Relaxed crystal structures

MnFeSb2 (P-3m1), relaxed in PBE:
{"group": "P-3m1", "cell": {"a": 4.027, "c": 5.244}, "sites": [["Mn", "1a", 0, 0, 0], ["Fe", "1b", 0, 0, 0.5], ["Sb", "2d", "1/3", "2/3", 0.2737]]}

Mn2FeCoSb4 (P2/m), relaxed in PBE:
{"group": "P2/m", "cell": {"a": 7.012, "b": 4.048, "c": 5.221, "beta": 90}, "sites": [["Mn", "1a", 0, 0, 0], ["Mn", "1e", 0.5, 0.5, 0], ["Fe", "1c", 0, 0, 0.5], ["Co", "1h", 0.5, 0.5, 0.5], ["Sb", "2m", 0.332, 0, 0.2758], ["Sb", "2n", 0.835, 0.5, 0.2737]]}
